Relaxed crystal structures

Zr6IrSb2 (P-62m), relaxed in r2SCAN:
{"group": "P-62m", "cell": {"a": 7.871, "c": 3.666}, "sites": [["Zr", "3f", 0.4052, 0, 0], ["Zr", "3g", 0.751, 0, 0.5], ["Ir", "1a", 0, 0, 0], ["Sb", "2d", "1/3", "2/3", 0.5]]}
